Relaxed structures: Fm-3m NaBr(100) on P63/mmc CaIn2P2(10-10)

4 cells of NaBr(100) on 1 of CaIn2P2(10-10), with [011] along [1-210]; the film is strained by +4.6% and −3.1% in the plane and −0.1% along its normal. The learned potential PET-MAD placed the film on the substrate, for up to three pairs of terminations. DFT then relaxed up to 6 Å on each side of the interface, with the rest of the substrate held and the rest of the film rigid, and the same atoms of each slab alone.

The interface (28 Br, 14 Ca, 28 In, 28 Na and 28 P atoms), relaxed in r2SCAN+rVV10:
126
Lattice="4.0356 0 0 0 17.422 0 0 0 60.48" pbc="T T F"
In 4.032 11.68 7.702
In 0 14.463 7.687
P 2.015 10.34 8.389
P 2.017 15.808 8.378
Ca 4.033 0.169 9.722
Ca 4.033 8.543 9.723
P 2.014 1.776 10.75
P 2.016 6.936 10.745
In 2.015 11.673 10.771
In 2.017 14.475 10.764
In 4.032 2.977 11.839
In 4.035 5.742 11.836
P 4.033 10.515 11.916
P 4.034 15.623 11.915
Ca 2.016 0.076 13.082
Ca 2.015 8.633 13.08
P 0 1.789 14.258
P 0 6.922 14.258
In 0 11.677 14.258
In 0 14.456 14.258
In 2.018 2.966 15.423
In 2.018 5.745 15.423
P 2.018 10.5 15.423
P 2.018 15.633 15.423
Ca 0 0 16.588
Ca 0 8.711 16.588
P 2.018 1.789 17.753
P 2.018 6.922 17.753
In 2.018 11.677 17.753
In 2.018 14.456 17.753
In 0 2.966 18.918
In 0 5.745 18.918
P 0 10.5 18.918
P 0 15.633 18.918
Ca 2.018 0 20.083
Ca 2.018 8.711 20.083
P 0 1.789 21.248
P 0 6.922 21.248
In 0 11.677 21.248
In 0 14.456 21.248
In 2.018 2.966 22.413
In 2.018 5.745 22.413
P 2.018 10.5 22.413
P 2.018 15.633 22.413
Ca 0 0 23.578
Ca 0 8.711 23.578
P 2.018 1.789 24.743
P 2.018 6.922 24.743
In 2.018 11.677 24.743
In 2.018 14.456 24.743
In 0 2.966 25.908
In 0 5.745 25.908
P 0 10.5 25.908
P 0 15.633 25.908
Ca 2.018 8.807 27.069
Ca 2.017 17.325 27.069
P 4.034 1.807 28.274
P 4.035 6.902 28.275
In 4.035 11.678 28.303
In 4.035 14.452 28.301
In 2.016 2.931 29.416
In 2.017 5.776 29.415
P 2.017 10.507 29.43
P 2.017 15.622 29.428
Ca 4.035 8.906 30.414
Ca 4.034 17.223 30.411
P 2.016 1.565 31.81
P 2.017 7.139 31.812
In 4.034 2.954 32.418
In 4.034 5.747 32.419
Na 2.011 8.735 34.834
Na 2.01 17.37 34.836
Br 4.028 10.846 34.891
Na 2.01 13.053 34.93
Br 4.027 15.259 34.892
Br 4.029 2.211 35.235
Br 4.029 6.474 35.238
Na 2.012 4.342 35.305
Br 2.006 8.699 37.95
Na 4.024 10.877 37.906
Br 2.006 13.05 37.929
Na 4.024 15.224 37.906
Br 2.007 17.402 37.949
Na 4.024 2.113 38.127
Br 2.007 4.34 38.105
Na 4.024 6.566 38.129
Br 4.024 2.162 40.958
Na 2.006 4.34 40.958
Br 4.024 6.517 40.958
Na 2.006 8.695 40.958
Br 4.024 10.873 40.958
Na 2.006 13.05 40.958
Br 4.024 15.228 40.958
Na 2.006 17.406 40.958
Na 4.024 2.162 43.899
Br 2.006 4.34 43.899
Na 4.024 6.517 43.899
Br 2.006 8.695 43.899
Na 4.024 10.873 43.899
Br 2.006 13.05 43.899
Na 4.024 15.228 43.899
Br 2.006 17.406 43.899
Br 4.024 2.162 46.84
Na 2.006 4.34 46.84
Br 4.024 6.517 46.84
Na 2.006 8.695 46.84
Br 4.024 10.873 46.84
Na 2.006 13.05 46.84
Br 4.024 15.228 46.84
Na 2.006 17.406 46.84
Na 4.035 2.165 49.804
Br 2.007 4.337 49.764
Na 4.035 6.521 49.804
Br 2.007 8.692 49.764
Na 4.035 10.876 49.804
Br 2.007 13.048 49.764
Na 4.035 15.232 49.804
Br 2.007 17.403 49.764
Na 2.012 4.338 52.654
Na 2.012 8.693 52.654
Na 2.012 13.048 52.654
Na 2.012 17.404 52.654
Br 4.028 2.157 52.782
Br 4.028 6.513 52.782
Br 4.028 10.868 52.782
Br 4.028 15.224 52.782

The strained slab of Fm-3m NaBr(100) alone (28 Br and 28 Na atoms), relaxed in r2SCAN+rVV10:
56
Lattice="4.0356 0 0 0 17.422 0 0 0 32" pbc="T T F"
Br 4.024 2.151 7.123
Br 4.027 6.507 7.118
Br 4.017 10.86 7.122
Br 0.002 15.216 7.123
Na 2.013 4.335 7.248
Na 2.009 8.692 7.247
Na 2.029 13.042 7.25
Na 2.022 17.394 7.247
Na 4.014 2.156 10.09
Br 2.001 4.332 10.133
Na 4.019 6.507 10.087
Br 2 8.685 10.132
Na 4.023 10.86 10.086
Br 2.003 13.042 10.133
Na 4.018 15.223 10.093
Br 1.998 17.399 10.133
Br 4.017 2.156 13.057
Na 1.999 4.334 13.057
Br 4.017 6.511 13.057
Na 1.999 8.689 13.057
Br 4.017 10.867 13.057
Na 1.999 13.045 13.057
Br 4.017 15.222 13.057
Na 1.999 17.4 13.057
Na 4.017 2.156 15.999
Br 1.999 4.334 15.999
Na 4.017 6.511 15.999
Br 1.999 8.689 15.999
Na 4.017 10.867 15.999
Br 1.999 13.045 15.999
Na 4.017 15.222 15.999
Br 1.999 17.4 15.999
Br 4.017 2.156 18.94
Na 1.999 4.334 18.94
Br 4.017 6.511 18.94
Na 1.999 8.689 18.94
Br 4.017 10.867 18.94
Na 1.999 13.045 18.94
Br 4.017 15.222 18.94
Na 1.999 17.4 18.94
Na 4.028 2.159 21.903
Br 2 4.331 21.863
Na 4.028 6.515 21.903
Br 2 8.687 21.863
Na 4.028 10.87 21.903
Br 2 13.042 21.863
Na 4.028 15.226 21.903
Br 2 17.398 21.863
Na 2.005 4.332 24.753
Na 2.005 8.687 24.753
Na 2.005 13.043 24.753
Na 2.005 17.398 24.753
Br 4.021 2.152 24.882
Br 4.021 6.507 24.882
Br 4.021 10.863 24.882
Br 4.021 15.218 24.882
